Relaxed structures: amorphous SiO2/HfO2 with an oxide layer of 50% Eu and 50% Ta

Each slab has the added oxide between SiO2 below and HfO2 above. Learned potentials melted, quenched and relaxed it. DFT then relaxed only its middle, for up to 12 steps.

A slab (Eu4Hf24O112Si24Ta4), relaxed in r2SCAN:
168
Lattice="10.5 0 0 0 10.5 0 0 0 29" pbc="T T F"
O 3.696 0.195 5.01
O 1.957 2.213 5.047
O 0.95 10.071 5.096
O 6.264 9.827 5.21
O 7.103 7.134 5.383
O 8.821 9.131 5.393
Si 2.177 0.62 5.47
O 6.562 4.452 5.478
O 9.173 5.46 5.473
O 1.336 4.87 5.564
O 0.394 7.495 5.725
O 3.919 3.954 5.822
Si 7.304 8.705 5.838
Si 5.102 0.3 5.866
Si 2.313 3.588 5.914
Si 7.601 5.665 5.92
Si 10.387 9.056 5.881
O 5.554 1.892 5.986
Si 0.138 5.901 6.074
Si 5.445 3.518 6.28
O 2.238 0.575 7.078
O 10.259 9.547 7.423
O 4.855 10.169 7.35
O 2.057 3.175 7.461
O 7.612 5.646 7.542
O 6.982 8.707 7.451
O 0.058 5.784 7.689
O 5.776 3.847 7.87
Si 1.889 1.726 8.146
Si 5.565 8.991 8.216
O 4.657 7.613 8.255
O 0.335 1.472 8.542
Si 6.919 4.729 8.674
Si 10.296 10.442 8.752
O 8.759 0.568 9.057
O 7.735 3.301 9.207
Si 0.561 6.215 9.216
O 2.136 6.804 9.205
O 2.878 1.542 9.37
Si 3.749 6.952 9.533
O 5.874 9.557 9.652
Si 8.331 1.923 9.909
O 6.857 5.727 9.925
O 0.343 4.822 10.016
O 4.205 5.439 9.965
O 10.147 7.314 10.053
O 0.403 9.718 10.052
O 9.596 2.527 10.759
O 4.1 8.022 10.823
Si 3.215 1.539 10.921
O 7.317 1.173 10.998
Si 10.154 8.638 11.047
Si 4.992 9.418 10.98
O 4.166 0.265 11.22
Si 9.992 4.048 11.171
O 3.876 2.97 11.251
Si 4.378 4.516 11.341
Si 7.136 5.379 11.522
O 8.711 9.333 11.455
O 8.643 4.823 11.618
O 5.973 4.195 11.727
O 1.941 1.284 11.865
Si 7.523 10.341 11.941
O 6.145 9.407 12.114
O 0.496 4.021 12.417
O 0.417 8.375 12.449
O 3.727 5.344 12.517
O 6.814 6.585 12.491
O 7.591 0.529 13.42
Si 2.026 1.122 13.475
Eu 4.88 6.908 13.483
Si 0.689 3.605 13.949
O 3.494 1.519 14.049
O 1.818 10.116 14.031
O 0.828 2.005 14.073
Eu 5.608 2.333 14.097
O 2.103 4.334 14.403
Ta 0.445 8.693 14.409
O 4.213 8.58 14.539
O 9.471 9.683 14.618
O 6.788 4.032 14.743
O 9.971 4.06 14.881
O 10.362 6.976 14.875
Ta 7.669 10.408 15.319
O 5.832 0.51 15.376
O 4.493 5.81 15.573
Eu 3.606 10.172 15.647
Ta 2.948 4.611 16.066
O 8.388 1.265 16.239
O 4.624 3.319 16.234
Hf 6.275 5.044 16.247
Hf 10.073 5.498 16.167
O 1.373 8.769 16.245
O 7.596 8.787 16.298
O 1.728 3.062 16.537
O 8.131 5.977 16.512
O 1.619 5.885 16.649
O 6.549 3.993 17.933
O 10.152 4.064 17.886
Hf 8.161 7.713 17.894
O 3.894 9.628 17.864
O 6.236 6.587 18.041
O 10.069 6.672 18.01
Hf 1.262 7.864 18.008
Eu 8.356 2.495 18.102
O 3.23 4.304 18.068
O 6.308 1.425 18.182
O 10.425 1.434 18.182
O 3.033 1.667 18.239
Ta 1.322 2.756 18.33
Hf 4.799 2.802 18.355
O 3.123 7.091 18.402
O 9.614 9.069 18.495
Hf 4.908 8.081 18.713
O 6.822 8.968 18.826
O 1.518 9.403 19.344
Hf 10.267 0.037 19.628
Hf 3.147 0.113 19.612
Hf 10.013 5.295 19.625
Hf 6.417 0.172 19.715
Hf 6.616 5.248 19.669
Hf 3.055 5.488 19.691
O 1.331 4.09 19.762
O 8.333 4.124 19.834
O 4.88 4.149 19.87
O 8.352 0.99 19.985
O 8.279 6.665 19.96
O 4.766 1.455 20.135
O 1.243 6.599 20.078
O 1.398 1.355 20.157
O 4.844 6.641 20.196
O 4.734 9.403 20.2
O 3.063 0.204 21.771
O 6.568 0.204 21.771
O 10.067 0.204 21.772
O 3.071 5.455 21.771
O 6.573 5.454 21.768
O 10.068 5.453 21.77
O 3.072 2.731 21.971
O 6.574 2.733 21.968
O 10.071 2.732 21.97
O 3.071 7.983 21.966
O 6.569 7.982 21.963
O 10.071 7.981 21.966
Hf 1.32 1.62 22.257
Hf 4.823 1.622 22.256
Hf 8.321 1.619 22.257
Hf 1.321 6.871 22.253
Hf 4.82 6.87 22.251
Hf 8.32 6.87 22.25
Hf 3.072 4.206 23.358
Hf 6.574 4.209 23.356
Hf 10.071 4.206 23.358
Hf 3.069 9.457 23.356
Hf 6.569 9.454 23.355
Hf 10.069 9.456 23.356
O 1.318 0.251 23.73
O 4.817 0.253 23.728
O 8.319 0.253 23.732
O 1.322 5.501 23.726
O 4.823 5.502 23.725
O 8.321 5.505 23.729
O 1.32 3.06 23.785
O 4.824 3.062 23.782
O 8.322 3.063 23.782
O 1.32 8.311 23.778
O 4.821 8.31 23.779
O 8.318 8.311 23.775

A slab (Eu4Hf24O112Si24Ta4), relaxed in r2SCAN:
168
Lattice="10.5 0 0 0 10.5 0 0 0 30" pbc="T T F"
O 8.274 3.358 5.438
O 6.327 1.685 5.519
O 5.627 4.313 5.754
O 10.084 5.055 5.847
O 4.597 10.316 5.879
O 1.891 0.118 5.978
Si 6.782 3.162 6.01
O 0.167 2.249 6.153
Si 9.652 3.538 6.294
O 1.067 7.062 6.3
O 9.02 7.674 6.32
O 9.786 10.264 6.279
Si 5.993 0.391 6.447
O 7.184 9.766 6.382
O 3.271 8.268 6.519
O 3.303 5.57 6.595
Si 3.222 9.884 6.6
Si 0.534 0.724 6.682
Si 10.114 6.482 6.658
Si 8.67 9.215 6.81
Si 4.653 4.762 7.019
Si 2.508 6.942 7.012
O 6.888 3.154 7.638
O 4.352 3.371 7.856
O 9.363 3.619 7.877
O 5.704 0.952 7.971
O 5.41 5.811 7.985
O 9.987 6.098 8.25
O 3.261 10.345 8.152
O 0.81 0.624 8.311
Si 5.638 2.513 8.444
O 8.748 9.251 8.432
O 2.224 7.022 8.604
Si 9.175 4.836 8.916
O 6.569 7.898 8.93
Si 2.168 0.381 9.201
O 7.698 5.417 9.18
Si 6.348 6.304 9.185
Si 7.79 8.712 9.717
O 2.962 1.718 9.803
O 1.769 4.778 9.809
Si 2.137 6.357 10.041
O 5.519 2.345 10.076
O 0.49 2.331 10.214
O 9.733 4.496 10.378
Si 0.711 3.876 10.635
O 6.823 9.688 10.628
O 1.416 10.324 10.571
O 5.927 6.172 10.71
Si 4.215 1.629 10.833
O 3.531 6.521 10.809
O 1.095 7.247 10.897
O 8.614 7.892 10.889
O 4.335 10.462 10.885
Si 0.262 0.954 11.072
O 9.254 0.551 11.221
Si 5.591 9.744 11.689
O 6.702 3.951 11.935
Eu 7.619 2.003 12.129
Si 6.328 5.458 12.132
O 1.127 3.967 12.192
Si 3.991 6.952 12.309
O 4.739 8.446 12.291
O 4.046 1.983 12.398
O 0.994 1.367 12.543
Si 1.008 7.401 12.512
Si 8.709 7.385 12.486
O 6.052 0.306 12.803
O 7.53 6.342 12.764
O 10.134 6.587 12.811
O 4.956 5.85 12.97
Eu 2.553 10.296 12.997
O 2.538 7.099 13.084
O 0.749 8.879 13.134
Si 0.555 2.848 13.22
O 9.439 2.761 13.228
O 8.698 8.563 13.598
O 6.959 2.385 14.224
Ta 5.136 1.769 14.349
O 3.52 0.567 14.687
O 1.066 3.053 14.691
Ta 10.003 9.34 14.9
O 4.334 3.207 15.08
O 1.098 10.414 15.09
O 8.857 0.265 15.436
Eu 8.982 2.571 15.548
O 5.73 0.627 15.74
Eu 2.488 3.955 16.165
O 3.317 5.963 16.371
O 10.275 8.334 16.364
Hf 2.54 0.158 16.512
O 7.28 8.463 16.728
O 3.571 9.053 16.759
Hf 7.17 10.474 16.802
O 0.131 3.103 16.98
O 7.709 1.945 17.277
O 2.971 1.961 17.268
Hf 3.577 7.314 17.656
O 1.449 10.018 18.204
O 5.555 7.019 18.279
O 1.654 7.203 18.346
O 8.76 9.726 18.411
O 6.03 9.835 18.386
O 1.926 4.373 18.52
O 8.836 7.164 18.52
O 5.351 4.211 18.615
O 8.819 4.303 18.61
Ta 7.097 8.117 18.601
Hf 0.037 8.346 18.591
O 5.307 1.791 18.686
Ta 0.12 3.217 18.838
Hf 7.019 2.937 18.938
Hf 3.601 2.856 19.069
O 9.447 1.875 19.428
O 1.518 2.037 19.507
O 3.623 6.654 19.766
Hf 5.353 5.622 20.024
Hf 1.832 5.792 20.015
Hf 2.013 0.156 20.086
Hf 8.721 0.208 20.137
Hf 5.359 0.281 20.065
Hf 8.845 5.716 20.061
O 7.076 6.736 20.191
O 0.087 6.887 20.208
O 7.095 1.432 20.306
O 3.652 1.413 20.421
O 3.641 9.477 20.442
O 0.115 9.639 20.429
O 0.134 4.363 20.491
O 7.125 9.346 20.512
O 7.119 4.235 20.563
O 3.601 4.26 20.584
O 1.869 0.144 22.169
O 5.37 0.148 22.171
O 8.861 0.149 22.17
O 1.869 5.396 22.174
O 5.371 5.4 22.175
O 8.862 5.4 22.176
O 1.872 2.869 22.365
O 5.374 2.871 22.37
O 8.872 2.873 22.368
O 1.872 8.118 22.367
O 5.372 8.121 22.371
O 8.87 8.121 22.369
Hf 0.122 3.984 22.657
Hf 3.622 3.985 22.656
Hf 7.122 3.989 22.659
Hf 0.122 9.233 22.652
Hf 3.623 9.234 22.654
Hf 7.121 9.238 22.656
Hf 1.872 1.397 23.752
Hf 5.373 1.398 23.756
Hf 8.871 1.399 23.755
Hf 1.872 6.648 23.757
Hf 5.373 6.649 23.76
Hf 8.87 6.65 23.76
O 0.119 0.103 24.122
O 3.621 0.103 24.125
O 7.12 0.105 24.132
O 0.12 5.354 24.128
O 3.622 5.354 24.13
O 7.119 5.356 24.138
O 0.123 2.545 24.181
O 3.621 2.544 24.182
O 7.123 2.546 24.183
O 0.122 7.796 24.182
O 3.621 7.796 24.184
O 7.123 7.797 24.185

A slab (Eu4Hf24O112Si24Ta4), relaxed in r2SCAN:
168
Lattice="10.5 0 0 0 10.5 0 0 0 30" pbc="T T F"
O 10.432 10.447 5.298
O 2.629 0.649 5.399
O 0.204 5.222 5.396
O 7.85 9.579 5.421
O 2.8 4.302 5.515
O 0.784 2.546 5.576
O 5.471 4.987 5.627
O 8.093 5.905 5.587
O 9.876 7.841 5.749
O 6.049 7.687 5.78
O 5.212 10.276 5.795
Si 1.084 0.961 5.879
Si 1.238 4.073 5.977
Si 9.383 9.387 5.991
O 4.524 2.376 6.111
Si 6.55 6.152 6.094
Si 9.622 6.257 6.096
Si 4.257 4.004 6.21
Si 6.425 9.243 6.179
Si 4.026 0.804 6.267
O 1.032 0.646 7.467
O 1.184 4.244 7.589
O 9.28 9.691 7.596
O 6.723 6.075 7.688
O 9.85 6.064 7.715
O 3.598 0.367 7.8
O 4.113 4.438 7.768
O 6.734 9.429 7.781
Si 8.024 10.09 8.544
Si 2.177 0.593 8.589
O 7.815 1.216 8.635
Si 0.467 5.274 8.609
O 5.628 2.714 8.914
Si 4.682 4.022 9.2
Si 6.667 6.223 9.327
O 10.052 4.303 9.53
O 1.493 6.044 9.575
O 1.881 9.79 9.552
O 2.252 1.773 9.652
Si 6.872 2.039 9.683
O 5.499 5.249 9.82
O 8.436 9.399 9.926
O 7.998 5.703 10.071
O 6.401 7.662 10.084
O 3.488 3.885 10.241
O 7.809 3.122 10.399
Si 8.794 4.377 10.521
O 10.096 7.341 10.69
O 6.154 1.105 10.778
Si 2.586 2.74 10.918
Si 1.043 6.68 10.996
Si 9.306 8.726 11.096
Si 1.647 9.425 11.095
O 1.136 3.316 11.342
O 2.062 7.865 11.362
O 0.083 9.644 11.559
Si 6.601 8.018 11.672
O 9.367 4.4 12.05
Si 6.607 0.465 12.183
O 3.316 2.239 12.229
O 8.191 8.148 12.156
O 5.934 9.424 12.161
O 2.613 10.134 12.175
O 8.203 0.284 12.255
O 1.097 5.72 12.337
Si 0.42 4.168 12.498
O 6.012 6.751 12.493
O 6.213 1.283 13.533
Si 3.017 9.5 13.604
O 3.764 8.066 13.787
O 0.716 3.492 13.918
O 3.58 5.321 14.036
Ta 5.398 5.862 14.037
O 6.346 4.272 14.23
Eu 2.855 2.224 14.321
O 1.555 8.982 14.346
Eu 8.489 10.234 14.332
O 3.766 0.066 14.509
Hf 2.273 6.793 14.517
O 0.797 0.943 14.807
O 8.633 1.815 15.021
O 0.397 6.507 15.097
Hf 6.431 2.524 15.159
O 5.771 6.967 15.422
Si 0.981 9.993 15.599
Ta 10.323 2.502 15.776
O 9.517 4.235 15.836
O 6.835 10.097 15.81
O 4.516 2.647 15.857
Eu 4.887 8.999 16.03
O 9.968 9.615 16.025
O 1.723 2.941 16.33
O 2.914 6.961 16.28
Ta 10.034 5.851 16.604
O 2.199 10.078 16.62
O 7.196 3.203 16.825
O 8.779 7.169 16.987
O 9.935 1.849 17.502
Hf 3.289 2.74 17.656
Eu 8.086 10.079 17.715
O 0.9 5.601 17.907
O 4.352 0.94 17.974
O 4.042 8.511 18.096
O 3.522 4.736 18.179
O 6.704 8.328 18.226
O 8.971 4.892 18.342
Hf 2.77 6.697 18.313
O 1.501 8.369 18.431
O 7.11 1.388 18.569
O 1.87 1.484 18.558
O 6.454 5.007 18.57
Hf 2.745 10.123 18.626
Ta 7.659 3.28 18.662
Hf 7.703 6.607 18.694
O 9.649 10.111 19.314
Hf 0.186 1.49 19.62
O 4.039 2.844 19.684
Hf 5.4 1.27 19.789
O 9.253 2.953 19.798
Hf 0.046 4.936 19.796
O 4.219 6.637 19.759
O 9.403 6.915 19.762
Hf 5.329 8.417 19.797
Hf 0.171 8.46 19.848
Hf 4.909 4.677 19.861
O 4.141 10.116 20.119
O 6.443 3.16 20.161
O 1.44 6.504 20.195
O 1.198 3.32 20.274
O 6.641 10.094 20.294
O 1.417 10.164 20.311
O 6.816 6.91 20.457
O 5.321 5.073 21.849
O 5.356 8.41 21.834
O 0.121 1.326 21.89
O 0.078 5.061 21.854
O 0.164 8.36 21.93
O 2.659 8.405 21.993
O 2.676 1.287 22.139
O 5.471 1.44 22.051
O 2.736 4.943 22.053
Hf 1.836 3.151 22.28
O 7.931 4.644 22.343
Hf 1.629 6.606 22.299
Hf 6.662 10.1 22.286
Hf 1.547 10.102 22.363
Hf 6.872 6.47 22.47
O 7.907 8.496 22.514
O 7.982 1.012 22.939
Hf 6.783 2.949 23.429
Hf 4.146 8.378 23.408
Hf 9.51 4.829 23.527
Hf 4.265 5.079 23.562
Hf 9.568 8.171 23.564
Hf 4.198 1.192 23.66
Hf 9.743 1.492 23.66
O 3.422 3.156 23.731
O 0.506 3.155 23.806
O 5.494 6.908 23.844
O 0.316 6.581 23.868
O 3.002 6.696 23.897
O 5.441 9.915 23.856
O 8.376 6.521 23.987
O 2.891 10.038 23.969
O 10.414 10.066 24.012
O 5.954 4.434 24.348
O 8.593 3.101 24.368
O 5.723 1.882 24.668

A slab (Eu4Hf24O112Si24Ta4), relaxed in r2SCAN:
168
Lattice="10.5 0 0 0 10.5 0 0 0 29" pbc="T T F"
O 8.019 7.15 5.005
O 6.321 9.27 5.111
O 5.318 6.712 5.257
O 4.869 4.063 5.398
O 8.17 0.663 5.46
O 5.598 1.404 5.632
Si 6.573 7.713 5.583
O 0.346 6.641 5.652
O 3.066 2.214 5.81
Si 6.651 0.181 5.897
O 2.818 5.676 5.904
O 0.367 1.914 6.049
Si 4.449 5.534 5.998
Si 9.285 6.987 6.044
Si 4.62 2.615 6.13
O 8.524 3.012 6.23
Si 9.27 1.555 6.326
O 1.88 10.378 6.376
Si 1.857 1.486 6.607
Si 1.638 6.504 6.654
O 9.398 8.479 6.696
O 8.886 5.684 6.926
O 2.342 7.92 6.974
O 6.735 7.722 7.203
Si 8.494 4.187 7.342
O 6.513 10.289 7.495
O 9.37 0.597 7.649
O 4.791 5.529 7.593
Si 1.972 9.331 7.609
O 4.869 2.918 7.732
O 7.057 4.287 8.043
Si 9.541 9.507 7.952
O 1.124 5.967 8.121
O 2.27 1.735 8.195
Si 6.81 8.898 8.313
O 9.59 3.572 8.37
Si 5.484 4.293 8.387
O 0.569 9.319 8.445
O 3.149 9.835 8.601
O 8.324 9.033 8.956
Si 2.842 0.761 9.388
O 5.727 8.622 9.432
Si 1.454 5.562 9.662
Si 9.515 3.622 10.029
O 5.413 4.615 9.967
O 2.917 4.951 10.023
O 4.249 1.19 10.092
O 0.384 4.524 10.308
O 9.469 1.987 10.369
O 1.583 7.031 10.353
O 1.675 0.652 10.508
O 6.874 1.088 10.648
O 8.297 4.249 10.877
Si 4.246 5.328 10.886
O 4.427 6.986 11.02
Si 5.452 8.233 10.95
Si 5.349 0.906 11.254
Si 8.382 1.249 11.317
O 9.861 7.585 11.331
O 6.834 7.707 11.643
Si 0.966 7.593 11.709
O 5.127 9.708 11.684
O 8.68 10.19 11.741
Si 1.559 0.234 12.092
O 1.48 9.068 12.079
Ta 8.479 8.396 12.23
O 4.445 4.615 12.299
O 5.328 1.949 12.484
Eu 6.881 3.899 12.579
O 2.95 0.697 12.741
O 8.336 2.083 12.706
O 0.326 0.872 12.912
O 1.181 6.513 12.895
Eu 3.508 2.904 13.676
O 0.623 3.492 13.722
O 8.681 7.738 13.886
Eu 4.041 9.554 13.964
Ta 9.646 1.627 14.343
Ta 0.987 5.205 14.276
O 4.675 7.173 14.285
O 7.595 4.931 14.446
O 8.957 10.474 14.792
O 2.2 9.308 14.891
O 5.08 4.089 15.023
O 2.707 4.973 14.954
O 3.859 1.371 15.112
O 8.085 2.442 15.136
O 5.787 10.211 15.344
O 10.181 5.734 15.418
Hf 8.284 6.485 15.542
Ta 4.469 5.958 15.625
O 0.098 1.843 15.993
Hf 6.81 3.564 16.106
Si 4.828 0.785 16.233
O 7.694 8.31 16.241
Hf 7.577 10.259 16.34
O 6.284 6.126 16.384
O 3.267 7.224 16.551
O 5.987 1.773 16.798
Hf 2.014 9.102 16.782
O 0.414 8.033 17.047
O 3.946 10.4 17.243
Si 10.437 1.431 17.595
O 8.57 6.271 17.557
O 8.944 0.656 17.739
O 7.849 3.826 17.677
O 1.04 0.213 17.808
O 4.377 5.106 17.867
O 6.77 9.627 18.093
Hf 6.909 7.455 18.156
O 1.408 5.68 18.353
O 0.229 2.713 18.563
Hf 3.305 6.725 18.553
Hf 10.229 6.928 18.571
O 2.63 8.655 18.753
O 5.056 7.71 18.872
O 8.398 8.118 19.282
Eu 4.73 9.905 19.405
O 2.99 3.137 19.547
Hf 1.285 4.126 19.624
Hf 7.93 4.356 19.587
Hf 8.255 10.076 19.64
Hf 4.642 4.144 19.705
O 6.692 5.841 19.806
Hf 1.263 9.873 19.783
O 6.361 3.212 19.862
O 0.325 8.162 19.906
O 9.907 5.253 19.989
O 2.924 0.378 20.245
O 6.601 0.4 20.247
O 10.025 0.413 20.183
O 3.156 5.648 20.237
O 1.272 4.448 21.817
O 4.767 4.45 21.82
O 8.277 4.452 21.82
O 1.267 9.699 21.812
O 4.777 9.7 21.813
O 8.272 9.702 21.812
O 1.276 1.728 22
O 4.77 1.728 22.006
O 8.273 1.728 22.006
O 1.273 6.974 22.01
O 4.772 6.976 22.008
O 8.27 6.977 22.008
Hf 3.022 0.61 22.291
Hf 6.522 0.611 22.294
Hf 10.024 0.608 22.293
Hf 3.022 5.857 22.302
Hf 6.521 5.86 22.299
Hf 10.021 5.858 22.302
Hf 1.274 3.192 23.398
Hf 4.771 3.193 23.401
Hf 8.275 3.193 23.399
Hf 1.272 8.443 23.397
Hf 4.773 8.445 23.396
Hf 8.272 8.448 23.397
O 3.022 2.04 23.826
O 6.522 2.046 23.822
O 10.026 2.043 23.819
O 3.018 4.484 23.776
O 6.522 4.487 23.77
O 10.027 4.486 23.777
O 3.024 7.294 23.828
O 6.521 7.297 23.826
O 10.02 7.296 23.825
O 3.02 9.734 23.759
O 6.524 9.74 23.768
O 10.021 9.738 23.767

A slab (Eu4Hf24O112Si24Ta4), relaxed in r2SCAN:
168
Lattice="10.5 0 0 0 10.5 0 0 0 30" pbc="T T F"
O 5.676 0.878 5.34
O 5.989 3.707 5.473
O 4.788 8.552 5.556
O 7.83 5.786 5.748
O 5.156 6.067 6.103
Si 5.959 2.256 6.223
Si 6.423 5.077 6.249
O -0.001 6.681 6.195
O 2.629 6.923 6.235
Si 5.198 10.013 6.16
Si 4.192 7.309 6.463
O 2.158 2.069 6.617
O 1.403 4.589 6.612
Si 8.938 6.659 6.603
O 8.448 8.192 6.596
O 8.978 0.225 6.831
O 7.445 2.252 6.846
O 3.774 10.405 6.829
Si 1.363 6.176 6.935
O 10.113 2.678 7.138
O 6.44 9.789 7.181
O 4.737 2.256 7.323
Si 1.163 3.161 7.299
Si 3.377 1.341 7.413
Si 8.837 1.728 7.443
Si 8.029 9.513 7.389
O 6.666 4.734 7.843
O 8.926 6.031 8.113
O 4.245 7.67 8.06
O 1.363 6.406 8.563
O 6.693 7.176 8.684
Si 7.486 5.762 8.797
O 2.813 1.052 8.91
O 1.645 3.34 8.854
O 8.263 9.516 8.999
O 8.643 1.626 9.051
Si 5.213 7.354 9.301
Si 2.464 2.338 9.834
O 4.061 6.227 9.901
Si 2.378 6.354 9.918
Si 8.749 0.261 9.952
O 3.777 3.052 10.391
O 7.452 5.364 10.355
O 5.294 8.555 10.388
O 10.271 10.478 10.469
O 1.783 5.145 10.844
O 2.106 7.71 10.79
O 1.645 1.754 11.062
O 7.888 0.421 11.287
O 10.006 3.528 11.487
Si 0.782 0.525 11.608
O 5.618 1.638 11.572
Si 4.687 2.96 11.72
O 5.473 4.365 11.771
Si 6.718 5.381 11.826
Si 0.592 4.755 11.863
Si 5.477 8.366 11.99
O 1.758 9.864 12.146
O 6.215 6.927 12.166
Si 2.353 8.373 12.236
Si 6.702 0.711 12.342
O 10.266 6.017 12.401
O 3.97 8.192 12.662
O 6.114 9.692 12.657
O 10.491 1.198 12.872
Si 10.336 2.816 12.966
O 7.651 4.905 13.018
O 3.803 2.775 13.056
O 1.132 3.834 13.162
O 1.798 7.68 13.586
O 7.183 1.484 13.678
O 9.32 3.219 14.148
Hf 9.23 5.73 14.104
Si 3.964 3.399 14.553
O 3.465 4.944 14.565
O 8.575 7.485 14.569
Hf 3.442 6.863 14.671
O 5.582 3.528 14.784
Ta 7.427 3.143 14.868
Eu 0.235 8.637 15.162
O 0.253 6.212 15.342
O 1.727 10.152 15.424
O 5.09 7.436 15.504
O 7.956 4.894 15.594
O 3.35 2.401 15.66
Eu 7.043 6.891 16.212
O 2.535 7.084 16.331
O 7.415 2.238 16.433
Hf 2.643 0.806 16.639
O 4.326 10.219 16.929
Eu 6.516 0.266 17.16
O 0.805 1.702 17.246
Ta 0.834 6.195 17.169
O 0.303 8.168 17.245
O 0.802 4.351 17.312
O 7.688 8.77 17.262
Eu 3.993 8.107 18.133
O 6.263 6.881 18.433
Ta 0.868 2.871 18.643
O 9.908 6.303 18.577
O 8.429 0.982 18.654
O 2.819 1.575 18.7
O 2.071 6.697 18.687
O 5.812 1.624 18.861
O 2.274 9.428 18.872
O 5.927 4.13 18.971
O 5.907 9.44 19.005
O 9.499 3.578 19.064
O 2.516 4.007 19.099
Ta 7.507 8.33 19.191
Hf 7.612 2.793 19.292
Hf 0.655 8.225 19.335
O 9.324 9.049 19.332
Hf 4.238 2.951 19.425
O 0.532 1.493 20.072
O 4.205 6.709 20.103
Hf 5.941 5.672 20.292
Hf 2.446 0.299 20.391
Hf 9.293 0.357 20.371
Hf 9.553 5.369 20.386
Hf 2.43 5.613 20.442
O 7.779 6.812 20.388
Hf 5.784 0.341 20.535
O 7.716 4.317 20.819
O 0.673 6.805 20.769
O 4.145 1.628 20.859
O 7.607 1.624 20.884
O 0.715 4.29 20.877
O 4.231 4.344 20.928
O 7.513 9.538 20.874
O 0.713 9.627 20.905
O 4.116 9.633 20.895
O 2.415 0.23 22.538
O 5.915 0.234 22.539
O 9.408 0.235 22.54
O 2.416 5.48 22.538
O 5.914 5.483 22.537
O 9.407 5.484 22.538
O 2.42 2.954 22.73
O 5.92 2.957 22.735
O 9.419 2.959 22.735
O 2.421 8.205 22.731
O 5.921 8.207 22.735
O 9.418 8.209 22.735
Hf 0.67 4.071 23.022
Hf 4.17 4.072 23.022
Hf 7.668 4.074 23.025
Hf 0.67 9.321 23.022
Hf 4.171 9.321 23.023
Hf 7.668 9.324 23.026
Hf 2.42 1.485 24.122
Hf 5.92 1.486 24.125
Hf 9.419 1.488 24.124
Hf 2.42 6.734 24.12
Hf 5.92 6.734 24.124
Hf 9.419 6.737 24.123
O 0.666 0.192 24.492
O 4.17 0.192 24.494
O 7.665 0.195 24.499
O 0.672 2.633 24.548
O 4.168 2.633 24.549
O 0.666 5.442 24.49
O 4.169 5.441 24.493
O 7.665 5.444 24.497
O 0.672 7.882 24.548
O 4.169 7.883 24.549
O 7.671 2.636 24.55
O 7.671 7.886 24.551
